Relaxed structures from a DFT study of La in place of Hf paired with a vacancy of O at the 180° domain wall on (010) in polar orthorhombic (Pca21) Hf0.5Zr0.5O2

They can include metastable forms and reference structures, such as a clean host or a free molecule. Learned potentials proposed many of the starting structures, and made any amorphous part.

The defect with the wall at one place (Hf27LaO111Zr28, charge +1), relaxed in r2SCAN+rVV10:
167
Lattice="5.0629 5.2509 0 -5.0629 5.2509 0 0.001 0.0001 35.2089" pbc="T T T"
O -1.247 1.372 0.253
O -3.794 6.506 0.255
O 1.269 6.506 0.256
O -1.247 6.623 0.253
Hf 0.044 2.805 1.183
Zr -2.488 5.072 1.189
Zr 2.575 5.072 1.19
Hf 0.044 8.056 1.184
O -3.135 3.265 2.121
O 1.928 3.265 2.12
O -0.595 4.562 2.148
O -0.595 9.813 2.149
O -0.588 1.935 2.904
O -3.133 5.893 2.929
O 1.93 5.893 2.929
O -0.588 7.186 2.905
Hf 0.054 0.173 3.874
Hf 0.054 5.423 3.874
Zr -2.478 7.7 3.867
Zr 2.585 7.7 3.867
O -1.209 3.865 4.819
O -3.756 4.001 4.816
O 1.307 4.001 4.816
O -1.209 9.116 4.818
O 1.309 1.377 5.249
O -1.207 6.49 5.246
O 3.856 6.49 5.246
O 1.309 6.628 5.249
Hf 0.05 2.796 6.183
Zr -2.481 5.074 6.189
Zr 2.581 5.074 6.189
Hf 0.05 8.047 6.183
O -3.141 3.268 7.136
O 1.922 3.268 7.136
O -0.597 4.556 7.16
O -0.597 9.807 7.16
O -0.604 1.935 7.916
O -3.144 5.885 7.945
O 1.918 5.885 7.944
O -0.604 7.186 7.916
Hf 0.032 0.176 8.874
Hf 0.032 5.427 8.874
Zr -2.501 7.693 8.867
Zr 2.561 7.692 8.867
O 1.254 3.877 9.808
O -1.261 3.991 9.81
O 3.801 3.991 9.81
O 1.254 9.127 9.808
O 1.282 1.371 10.264
O -1.234 6.496 10.267
O 3.829 6.497 10.266
O 1.282 6.621 10.264
Hf -0.017 2.8 11.165
Zr -2.548 5.068 11.17
Zr 2.516 5.067 11.17
Hf -0.017 8.05 11.168
O -1.899 3.264 12.131
O -1.902 8.513 12.131
O 0.623 4.55 12.163
O 0.619 9.804 12.159
O 0.596 1.93 12.912
O -1.927 5.883 12.94
O 3.14 5.886 12.936
O 0.594 7.182 12.913
Zr -2.589 7.695 13.846
Zr 2.48 7.695 13.848
Hf -0.053 0.172 13.856
Hf -0.055 5.415 13.861
O 1.209 3.851 14.836
O -1.302 3.995 14.836
O 3.755 3.999 14.826
O 1.213 9.115 14.825
O -1.319 1.38 15.254
O -3.869 6.484 15.263
O 1.197 6.481 15.25
O -1.323 6.632 15.256
Hf -0.054 2.783 16.186
Zr -2.591 5.074 16.176
Zr 2.478 5.074 16.171
Hf -0.059 8.054 16.152
O -1.913 3.278 17.162
O 3.156 3.278 17.178
O 0.599 4.536 17.176
O 0.583 9.803 17.175
O -1.943 5.903 17.938
O 3.134 5.875 17.928
O 0.592 7.17 17.887
O 0.59 1.921 17.966
Hf -0.067 5.456 18.831
Zr 2.433 7.681 18.833
Hf -0.072 0.149 18.89
Zr -2.596 7.707 18.867
O 1.198 3.917 19.801
O -1.309 4.002 19.808
O 1.219 9.131 19.767
O 3.744 3.997 19.9
O 3.695 6.641 20.242
O 1.156 6.474 20.282
O -1.356 6.636 20.259
O 1.144 1.297 20.429
Hf -0.14 2.891 21.015
Zr -2.563 5.07 21.237
Zr 2.451 5.058 21.242
Hf -0.056 8.016 21.209
O 0.805 9.646 22.1
O -1.745 3.342 22.273
O 0.684 4.319 22.298
O -1.77 8.652 22.348
O 3.004 6.046 22.889
O -2.127 6 23.006
O 0.501 7.127 22.971
La -0.034 0.101 23.904
Hf -0.035 5.369 23.993
Zr 2.438 7.724 23.99
Zr -2.401 7.783 24.131
O 1.189 3.829 24.89
O -1.327 4.067 24.961
O 3.725 3.983 25.129
O 1.251 8.976 25.111
O 1.211 6.396 25.313
O 1.303 1.371 25.372
O -1.374 1.498 25.388
O -1.228 6.624 25.377
Hf -0.038 2.8 26.364
Zr -2.57 5.091 26.396
Zr 2.473 5.124 26.428
Hf -0.025 8.011 26.448
O 0.663 4.542 27.34
O -1.84 3.336 27.368
O -1.852 8.552 27.389
O 0.658 9.808 27.365
O 0.668 1.913 28.051
O -1.816 5.946 28.064
O 3.235 5.941 28.082
O 0.738 7.125 28.054
Hf -0.009 0.174 29.086
Hf -0.011 5.412 29.089
Zr -2.553 7.713 29.084
Zr 2.543 7.724 29.088
O 1.231 3.862 30.016
O -1.278 4.029 30.032
O 3.783 4.029 30.027
O 1.237 9.106 30.014
O -1.266 1.394 30.436
O -3.817 6.486 30.434
O 1.248 6.489 30.433
O -1.265 6.638 30.424
Hf -0.018 2.803 31.413
Zr -2.554 5.082 31.419
Zr 2.513 5.083 31.415
Hf -0.02 8.051 31.403
O -1.889 3.27 32.338
O -1.893 8.517 32.334
O 0.632 4.563 32.364
O 0.631 9.812 32.362
O 0.65 1.931 33.111
O -1.872 5.898 33.138
O 3.192 5.898 33.138
O 0.648 7.184 33.11
Hf 0.004 0.178 34.098
Hf 0.005 5.431 34.098
Zr -2.525 7.702 34.092
Zr 2.536 7.7 34.093
O -1.218 3.879 35.007
O -3.765 4 35.011
O 1.298 4 35.011
O -1.218 9.13 35.007

The defect with the wall at one place (Hf27LaO111Zr28, charge +1), relaxed in r2SCAN+rVV10:
167
Lattice="5.0629 5.2509 0 -5.0629 5.2509 0 0.001 0.0001 35.2089" pbc="T T T"
O -1.218 1.372 0.213
O -3.766 6.497 0.215
O 1.297 6.497 0.216
O -1.218 6.622 0.214
Hf 0.08 2.801 1.115
Zr -2.453 5.068 1.119
Zr 2.611 5.068 1.12
Hf 0.08 8.05 1.118
O -3.098 3.263 2.08
O 1.963 3.264 2.081
O -0.559 4.551 2.112
O -0.556 9.804 2.108
O -0.532 1.93 2.861
O -3.077 5.887 2.886
O 1.99 5.883 2.89
O -0.53 7.182 2.863
Hf 0.117 0.172 3.805
Hf 0.119 5.415 3.81
Zr -2.417 7.695 3.797
Zr 2.652 7.695 3.796
O -1.146 3.851 4.785
O -3.692 3.999 4.776
O 1.366 3.996 4.786
O -1.149 9.115 4.774
O -1.13 1.233 5.212
O -1.133 6.481 5.2
O -3.68 6.631 5.204
O 1.386 6.632 5.205
Hf 0.118 2.783 6.136
Zr -2.414 5.075 6.12
Zr 2.654 5.075 6.126
Hf 0.123 8.055 6.102
O -3.092 3.278 7.127
O 1.977 3.278 7.112
O -0.535 4.536 7.125
O -0.519 9.803 7.124
O -0.529 7.17 7.836
O -0.526 1.922 7.916
O -3.071 5.875 7.878
O 2.007 5.903 7.888
Hf 0.135 0.149 8.84
Hf 0.13 5.456 8.781
Zr -2.369 7.681 8.782
Zr 2.66 7.707 8.816
O -1.156 9.132 9.716
O -1.135 3.918 9.75
O -3.681 3.998 9.849
O 1.372 4.002 9.757
O -1.093 6.475 10.232
O -3.633 6.642 10.192
O 1.419 6.636 10.208
O -1.082 1.298 10.378
Hf 0.203 2.892 10.964
Zr -2.388 5.059 11.191
Zr 2.626 5.07 11.187
Hf 0.118 8.016 11.159
O -0.741 9.648 12.048
O 1.808 3.342 12.222
O -0.621 4.319 12.247
O -3.229 3.401 12.296
O -2.942 6.045 12.84
O -0.438 7.128 12.921
O 2.189 6 12.956
La 0.094 0.102 13.854
Hf 0.095 5.37 13.943
Zr -2.378 7.725 13.94
Zr 2.461 7.783 14.08
O -1.13 3.83 14.84
O 1.387 4.067 14.91
O -3.666 3.983 15.078
O -1.191 8.977 15.06
O -1.243 1.372 15.322
O 1.433 1.498 15.338
O -1.151 6.398 15.263
O 1.288 6.624 15.327
Hf 0.097 2.801 16.314
Zr 2.629 5.091 16.346
Zr -2.413 5.125 16.377
Hf 0.084 8.012 16.397
O -3.151 3.302 17.338
O 1.9 3.337 17.318
O -0.603 4.543 17.289
O -0.598 9.809 17.314
O -0.608 1.914 18
O -3.174 5.941 18.032
O 1.876 5.946 18.014
O -0.678 7.127 18.003
Hf 0.069 0.175 19.036
Hf 0.071 5.414 19.039
Zr -2.483 7.725 19.038
Zr 2.612 7.714 19.034
O -1.171 3.863 19.966
O -3.724 4.03 19.977
O 1.338 4.03 19.981
O -1.178 9.107 19.964
O -1.186 1.237 20.384
O 1.325 1.395 20.386
O -1.188 6.49 20.382
O 1.324 6.639 20.374
Hf 0.078 2.804 21.363
Zr -2.453 5.084 21.364
Zr 2.614 5.083 21.368
Hf 0.08 8.053 21.352
O -3.11 3.267 22.284
O 1.95 3.271 22.288
O -0.572 4.564 22.313
O -0.571 9.814 22.311
O -0.589 1.932 23.061
O -3.131 5.899 23.088
O 1.933 5.899 23.088
O -0.587 7.185 23.059
Hf 0.057 0.18 24.048
Hf 0.056 5.433 24.047
Zr -2.475 7.702 24.042
Zr 2.586 7.703 24.042
O 1.279 3.88 24.957
O -1.237 4.001 24.96
O 3.826 4.001 24.96
O 1.279 9.131 24.957
O -1.209 1.256 25.414
O 1.307 1.373 25.411
O -1.209 6.508 25.414
O 1.307 6.625 25.412
Hf 0.016 2.806 26.342
Zr -2.514 5.074 26.348
Zr 2.549 5.074 26.348
Hf 0.016 8.057 26.343
O -1.867 3.266 27.279
O 0.656 4.563 27.307
O -1.867 8.517 27.279
O 0.656 9.814 27.307
O 0.65 1.936 28.063
O -1.868 5.894 28.088
O 3.194 5.894 28.088
O 0.65 7.187 28.063
Hf 0.008 0.174 29.033
Hf 0.008 5.425 29.033
Zr -2.523 7.701 29.026
Zr 2.54 7.701 29.026
O 1.272 3.866 29.977
O -1.245 4.002 29.974
O 3.818 4.002 29.974
O 1.272 9.117 29.977
O -1.247 1.378 30.407
O -3.793 6.491 30.404
O 1.27 6.491 30.404
O -1.247 6.629 30.407
Hf 0.013 2.797 31.342
Zr -2.519 5.075 31.348
Zr 2.544 5.075 31.348
Hf 0.013 8.048 31.342
O -1.859 3.269 32.294
O 0.66 4.557 32.319
O -1.859 8.52 32.294
O 0.66 9.808 32.319
O 0.667 1.936 33.074
O -1.854 5.886 33.103
O 3.208 5.886 33.103
O 0.667 7.187 33.075
Hf 0.032 0.176 34.033
Hf 0.032 5.428 34.033
Zr -2.497 7.693 34.026
Zr 2.565 7.693 34.026
O -1.19 3.877 34.966
O -3.737 3.992 34.968
O 1.325 3.992 34.969
O -1.19 9.127 34.966

The defect with the wall at one place (Hf27LaO111Zr28, charge +1), relaxed in r2SCAN+rVV10:
167
Lattice="5.0629 5.2509 0 -5.0629 5.2509 0 0.001 0.0001 35.2089" pbc="T T T"
O -1.266 1.372 0.235
O -3.813 6.503 0.237
O 1.249 6.503 0.237
O -1.266 6.623 0.235
Hf 0.026 2.803 1.153
Zr -2.507 5.072 1.157
Zr 2.556 5.072 1.157
Hf 0.026 8.054 1.153
O 1.908 3.265 2.102
O -0.615 4.559 2.13
O 1.907 8.516 2.102
O -0.615 9.81 2.13
O -0.603 1.937 2.887
O -3.147 5.889 2.911
O 1.916 5.89 2.911
O -0.603 7.188 2.887
Hf 0.038 0.172 3.844
Hf 0.038 5.424 3.843
Zr -2.494 7.698 3.835
Zr 2.568 7.698 3.835
O -1.23 3.866 4.8
O -3.776 3.999 4.798
O 1.286 4 4.797
O -1.23 9.116 4.801
O 1.295 1.377 5.231
O -1.221 6.487 5.228
O 3.842 6.488 5.228
O 1.295 6.628 5.231
Hf 0.032 2.795 6.151
Zr -2.5 5.074 6.157
Zr 2.563 5.074 6.158
Hf 0.031 8.044 6.154
O 1.902 3.269 7.116
O -0.618 4.552 7.144
O 1.904 8.519 7.116
O -0.615 9.803 7.142
O -0.616 1.937 7.896
O -3.162 5.883 7.928
O 1.906 5.881 7.928
O -0.618 7.186 7.9
Hf 0.015 0.179 8.841
Hf 0.017 5.423 8.847
Zr -2.522 7.688 8.834
Zr 2.549 7.692 8.835
O 1.238 3.869 9.789
O -1.272 3.984 9.797
O 3.783 3.988 9.786
O 1.241 9.132 9.78
O -1.251 6.493 10.248
O 3.815 6.494 10.246
O 1.268 6.628 10.243
O 1.266 1.373 10.256
Zr -2.568 5.067 11.14
Zr 2.501 5.067 11.135
Hf -0.039 8.064 11.117
Hf -0.034 2.793 11.151
O -1.924 3.259 12.106
O 3.144 3.261 12.121
O 0.59 4.556 12.121
O 0.575 9.821 12.121
O 0.573 1.937 12.948
O -1.96 5.89 12.921
O 3.117 5.86 12.912
O 0.573 7.188 12.872
Hf -0.063 5.461 13.796
Zr -2.592 7.703 13.832
Zr 2.437 7.677 13.797
Hf -0.068 0.153 13.854
O 1.227 9.138 14.723
O 1.204 3.923 14.758
O -1.303 3.996 14.763
O 3.75 3.99 14.856
O 1.165 6.479 15.249
O -1.347 6.631 15.226
O 3.705 6.635 15.211
O 1.155 1.303 15.393
Hf -0.134 2.893 15.972
Zr -2.557 5.068 16.197
Zr 2.458 5.057 16.202
Hf -0.049 8.017 16.169
O 0.802 9.656 17.052
O -1.745 3.338 17.229
O 0.682 4.324 17.254
O -1.771 8.65 17.306
O 3.002 6.041 17.855
O 0.501 7.134 17.934
O -2.121 5.996 17.968
La -0.031 0.098 18.865
Hf -0.031 5.37 18.952
Zr 2.443 7.722 18.951
Zr -2.396 7.779 19.09
O 1.192 3.826 19.847
O -1.323 4.065 19.92
O 3.728 3.981 20.09
O 1.255 8.974 20.073
O 1.308 1.368 20.331
O -1.369 1.497 20.349
O 1.216 6.394 20.273
O -1.224 6.623 20.339
Hf -0.033 2.798 21.323
Zr -2.565 5.089 21.357
Zr 2.477 5.122 21.389
Hf -0.021 8.009 21.409
O -1.831 3.337 22.331
O 0.67 4.539 22.302
O 0.666 9.804 22.329
O -1.844 8.553 22.353
O 0.674 1.91 23.008
O -1.811 5.946 23.022
O 3.239 5.941 23.041
O 0.743 7.122 23.012
Hf -0.009 0.171 24.046
Hf -0.012 5.41 24.049
Zr -2.553 7.713 24.045
Zr 2.543 7.724 24.048
O 1.229 3.856 24.983
O -1.279 4.034 24.999
O 3.782 4.033 24.995
O 1.236 9.1 24.982
O -1.266 1.4 25.393
O -3.818 6.478 25.391
O 1.248 6.481 25.39
O -1.265 6.644 25.38
Hf -0.016 2.798 26.378
Zr -2.552 5.084 26.384
Zr 2.514 5.086 26.38
Hf -0.018 8.046 26.368
O -1.863 3.285 27.324
O -1.867 8.532 27.319
O 0.659 9.793 27.348
O 0.66 4.544 27.35
O 0.667 1.91 28.055
O -1.852 5.918 28.08
O 3.211 5.917 28.08
O 0.665 7.163 28.053
Hf -0.014 0.168 29.063
Hf -0.013 5.421 29.062
Zr -2.545 7.709 29.056
Zr 2.516 7.708 29.056
O 1.237 3.859 30.003
O -1.28 4.014 30
O 3.783 4.014 30
O 1.237 9.109 30.003
O -1.275 1.383 30.421
O -3.822 6.489 30.419
O 1.241 6.489 30.419
O -1.275 6.635 30.421
Hf -0.024 2.799 31.376
Zr -2.555 5.077 31.383
Zr 2.507 5.077 31.384
Hf -0.024 8.05 31.377
O -1.899 3.268 32.317
O 0.62 4.562 32.342
O -1.899 8.519 32.317
O 0.62 9.813 32.342
O 0.63 1.935 33.094
O -1.893 5.893 33.123
O 3.17 5.893 33.123
O 0.63 7.185 33.095
Hf -0.013 0.178 34.067
Hf -0.013 5.429 34.067
Zr -2.543 7.698 34.061
Zr 2.52 7.698 34.061
O -1.238 3.879 34.989
O -3.785 3.996 34.992
O 1.278 3.996 34.992
O -1.238 9.13 34.989

The defect with the wall at one place (Hf27LaO111Zr28, charge +1), relaxed in r2SCAN+rVV10:
167
Lattice="5.0629 5.2509 0 -5.0629 5.2509 0 0.001 0.0001 35.2089" pbc="T T T"
O -1.268 1.374 0.234
O -3.815 6.506 0.237
O 1.248 6.506 0.237
O -1.268 6.625 0.234
Hf 0.023 2.806 1.153
Zr -2.51 5.076 1.159
Zr 2.553 5.076 1.159
Hf 0.023 8.057 1.153
O 1.901 3.271 2.103
O -0.621 4.562 2.131
O 1.901 8.522 2.103
O -0.621 9.812 2.131
O -0.611 1.94 2.884
O -3.155 5.895 2.909
O 1.909 5.895 2.91
O -0.611 7.191 2.884
Hf 0.032 0.178 3.844
Hf 0.032 5.429 3.843
Zr -2.5 7.705 3.836
Zr 2.562 7.704 3.836
O -1.237 3.868 4.804
O -3.783 4.01 4.803
O 1.279 4.01 4.803
O -1.237 9.119 4.806
O 1.287 1.39 5.227
O -1.229 6.488 5.223
O 3.834 6.489 5.225
O 1.287 6.642 5.227
Hf 0.02 2.799 6.155
Zr -2.511 5.085 6.161
Zr 2.551 5.085 6.163
Hf 0.019 8.049 6.157
O 1.864 3.293 7.139
O 1.864 8.544 7.14
O -0.657 4.544 7.164
O -0.655 9.794 7.166
O -0.649 1.931 7.883
O -3.194 5.912 7.906
O 1.873 5.909 7.907
O -0.652 7.178 7.881
Hf 0.015 0.181 8.845
Hf 0.013 5.426 8.848
Zr -2.519 7.704 8.839
Zr 2.547 7.712 8.84
O -1.256 3.871 9.823
O -3.803 4.019 9.813
O 1.261 4.006 9.817
O -1.253 9.122 9.823
O 1.278 1.388 10.25
O -1.238 6.494 10.242
O 3.826 6.492 10.248
O 1.275 6.639 10.234
Hf 0.015 8.058 11.149
Hf 0.008 2.797 11.174
Zr -2.523 5.087 11.174
Zr 2.542 5.075 11.151
O 1.885 3.278 12.135
O 1.899 8.52 12.1
O -0.64 4.562 12.153
O -0.642 9.812 12.182
O -0.615 1.946 12.944
O 1.853 5.9 12.91
O -0.644 7.215 12.907
O -3.175 5.892 12.979
Hf -0.012 5.47 13.825
Zr 2.494 7.658 13.816
Hf 0.006 0.147 13.884
Zr -2.54 7.708 13.856
O 1.243 9.094 14.713
O 1.208 3.929 14.761
O -1.302 3.995 14.764
O 3.758 3.962 14.847
O -1.278 6.491 15.26
O 3.779 6.481 15.267
O 1.24 6.595 15.284
O 1.244 1.443 15.364
Hf -0.14 2.896 15.969
Zr 2.473 5.04 16.213
Zr -2.564 5.061 16.202
Hf -0.045 8.02 16.166
O 0.663 9.799 16.928
O -1.832 3.287 17.195
O 0.61 4.349 17.235
O -1.835 8.596 17.276
O 2.938 5.974 17.925
O -2.146 5.948 17.995
O 0.47 7.201 17.979
La -0.005 0.083 18.881
Hf -0.008 5.377 18.964
Zr 2.463 7.697 18.975
Zr -2.377 7.758 19.093
O 1.221 3.828 19.837
O -1.289 4.044 19.91
O 3.755 3.955 20.088
O 1.285 8.976 20.076
O 1.235 6.401 20.298
O -3.733 6.621 20.339
O -1.336 1.473 20.363
O -1.205 6.598 20.352
Hf -0.006 2.795 21.325
Zr -2.538 5.078 21.359
Zr 2.504 5.107 21.389
Hf 0.001 8.001 21.412
O -1.816 3.326 22.326
O -4.383 4.55 22.326
O 0.687 4.536 22.299
O -1.831 8.541 22.352
O 0.685 1.906 23.013
O -1.801 5.934 23.03
O 3.247 5.931 23.046
O 0.748 7.123 23.025
Hf 0.006 0.166 24.048
Zr -2.538 7.705 24.05
Hf 0.005 5.404 24.053
Zr 2.557 7.718 24.051
O 1.243 3.851 24.984
O -1.266 4.026 24.998
O 3.796 4.026 24.995
O 1.25 9.096 24.982
O -1.251 1.393 25.394
O -3.803 6.474 25.393
O 1.263 6.477 25.393
O -1.25 6.636 25.384
Hf -0.004 2.794 26.379
Zr -2.539 5.079 26.385
Zr 2.528 5.08 26.382
Hf -0.005 8.042 26.369
O -1.852 3.28 27.323
O -1.856 8.527 27.319
O 0.669 9.79 27.349
O 0.67 4.541 27.35
O 0.676 1.906 28.056
O -1.844 5.915 28.081
O 3.22 5.915 28.081
O 0.674 7.159 28.055
Hf -0.006 0.165 29.064
Hf -0.006 5.418 29.064
Zr -2.538 7.706 29.058
Zr 2.523 7.705 29.058
O 1.243 3.857 30.003
O -1.274 4.012 30
O 3.789 4.012 30
O 1.243 9.108 30.003
O -1.269 1.381 30.421
O -3.815 6.487 30.42
O 1.247 6.487 30.42
O -1.269 6.632 30.421
Hf -0.02 2.799 31.377
Zr -2.55 5.076 31.384
Zr 2.512 5.075 31.385
Hf -0.02 8.05 31.378
O -1.895 3.268 32.317
O 0.623 4.562 32.342
O -1.895 8.519 32.317
O 0.623 9.813 32.342
O 0.632 1.935 33.094
O -1.891 5.894 33.122
O 3.172 5.894 33.122
O 0.632 7.185 33.094
Hf -0.013 0.179 34.067
Hf -0.013 5.43 34.067
Zr -2.543 7.7 34.062
Zr 2.52 7.7 34.062
O -1.239 3.882 34.989
O -3.786 3.999 34.992
O 1.277 3.999 34.992
O -1.239 9.133 34.989

The defect with the wall at one place (Hf27LaO111Zr28, charge +1), relaxed in r2SCAN+rVV10:
167
Lattice="5.0629 5.2509 0 -5.0629 5.2509 0 0.001 0.0001 35.2089" pbc="T T T"
O -1.216 1.373 0.231
O -3.763 6.503 0.233
O 1.3 6.503 0.233
O -1.216 6.624 0.231
Hf 0.079 2.804 1.148
Hf 0.079 8.055 1.148
Zr -2.454 5.071 1.152
Zr 2.609 5.072 1.152
O -3.101 3.266 2.098
O 1.962 3.266 2.099
O -0.56 4.558 2.127
O -0.56 9.809 2.127
O -0.542 1.934 2.88
O -3.086 5.892 2.904
O 1.977 5.892 2.904
O -0.542 7.185 2.879
Hf 0.106 0.171 3.838
Hf 0.106 5.422 3.837
Zr -2.425 7.699 3.829
Zr 2.637 7.699 3.829
O -1.157 3.861 4.8
O -3.704 4.004 4.797
O 1.359 4.004 4.798
O -1.158 9.111 4.8
O -1.149 1.231 5.219
O -1.149 6.481 5.219
O -3.696 6.634 5.221
O 1.368 6.633 5.221
Hf 0.104 2.792 6.148
Zr -2.428 5.076 6.154
Zr 2.636 5.077 6.154
Hf 0.103 8.041 6.151
O -3.11 3.283 7.134
O 1.95 3.285 7.135
O -0.57 4.533 7.164
O -0.566 9.786 7.16
O -0.553 1.915 7.873
O -3.097 5.903 7.899
O 1.97 5.899 7.902
O -0.552 7.167 7.874
Hf 0.118 0.169 8.837
Hf 0.12 5.413 8.842
Zr -2.415 7.699 8.83
Zr 2.653 7.7 8.828
O -1.143 3.847 9.823
O -3.69 4.006 9.812
O 1.369 4.003 9.824
O -1.147 9.111 9.812
O -1.127 1.231 10.241
O -1.129 6.478 10.229
O -3.676 6.635 10.233
O 1.39 6.636 10.234
Hf 0.126 8.054 11.137
Hf 0.121 2.783 11.169
Zr -2.412 5.075 11.156
Zr 2.657 5.077 11.161
O 1.981 3.277 12.144
O -3.09 3.277 12.155
O -0.535 4.537 12.161
O -0.517 9.805 12.155
O -0.523 1.924 12.946
O -3.075 5.871 12.916
O 2 5.906 12.922
O -0.537 7.171 12.871
Hf 0.121 5.461 13.816
Zr -2.382 7.675 13.816
Hf 0.124 0.147 13.874
Zr 2.653 7.708 13.852
O -1.169 9.124 14.735
O -1.143 3.929 14.788
O 1.362 3.999 14.775
O -3.688 3.986 14.871
O -3.646 6.62 15.24
O 1.403 6.635 15.246
O -1.103 6.478 15.282
O -1.105 1.32 15.382
Hf 0.204 2.893 15.988
Zr -2.399 5.051 16.222
Zr 2.624 5.074 16.209
Hf 0.105 8.024 16.19
O -0.662 9.751 16.998
O 1.878 3.306 17.196
O -3.211 3.385 17.311
O -0.595 4.305 17.284
O -2.895 6.013 17.921
O 2.132 5.953 17.988
O -0.442 7.194 17.996
La -4.971 5.326 18.891
Hf 0.001 5.39 18.992
Zr -2.446 7.735 18.993
Zr 2.403 7.73 19.097
O 1.21 3.885 19.86
O -1.318 4.019 19.891
O 3.731 3.921 20.043
O 1.254 9.011 20.127
O -1.276 1.42 20.292
O 1.377 1.45 20.41
O -1.218 6.488 20.353
O 1.231 6.534 20.366
Hf 0.006 2.809 21.329
Zr 2.512 5.089 21.348
Zr -2.532 5.09 21.385
Hf -0.07 8.002 21.422
O -1.837 3.311 22.304
O 0.666 4.567 22.286
O -1.886 8.543 22.342
O 0.633 9.818 22.324
O 0.654 1.933 23.039
O 3.214 5.934 23.026
O -1.827 5.935 23.06
O 0.683 7.163 23.062
Hf -0.011 0.178 24.044
Zr 2.54 7.721 24.042
Hf 0.004 5.414 24.057
Zr -2.548 7.711 24.069
O 1.24 3.862 24.987
O -1.27 4.026 24.989
O 3.79 4.028 24.989
O 1.249 9.11 24.982
O -1.262 1.399 25.388
O -3.808 6.484 25.399
O 1.264 6.483 25.398
O -1.252 6.638 25.399
Hf -0.007 2.797 26.378
Zr -2.536 5.084 26.382
Zr 2.53 5.087 26.384
Hf 0.001 8.049 26.369
O -1.85 3.285 27.32
O 0.673 4.545 27.347
O -1.85 8.534 27.317
O 0.673 9.796 27.347
O 0.684 1.915 28.056
O -1.837 5.915 28.084
O 3.232 5.918 28.081
O 0.685 7.166 28.054
Hf 0.013 0.171 29.063
Hf 0.011 5.423 29.062
Zr -2.519 7.708 29.055
Zr 2.542 7.708 29.058
O 1.266 3.861 30
O -1.25 4.013 29.998
O 3.813 4.014 29.997
O 1.266 9.112 30.001
O -1.246 1.384 30.421
O -3.792 6.49 30.418
O 1.271 6.49 30.417
O -1.245 6.636 30.421
Hf 0.01 2.8 31.375
Zr -2.522 5.079 31.383
Zr 2.541 5.078 31.382
Hf 0.009 8.051 31.375
O -1.861 3.27 32.315
O 0.658 4.561 32.339
O -1.861 8.521 32.315
O 0.658 9.813 32.339
O 0.673 1.936 33.092
O -1.849 5.893 33.12
O 3.213 5.893 33.12
O 0.673 7.187 33.091
Hf 0.034 0.18 34.065
Hf 0.034 5.43 34.065
Zr -2.497 7.698 34.059
Zr 2.567 7.698 34.059
O -1.187 3.879 34.985
O -3.735 3.998 34.987
O 1.328 3.998 34.987
O -1.187 9.13 34.985
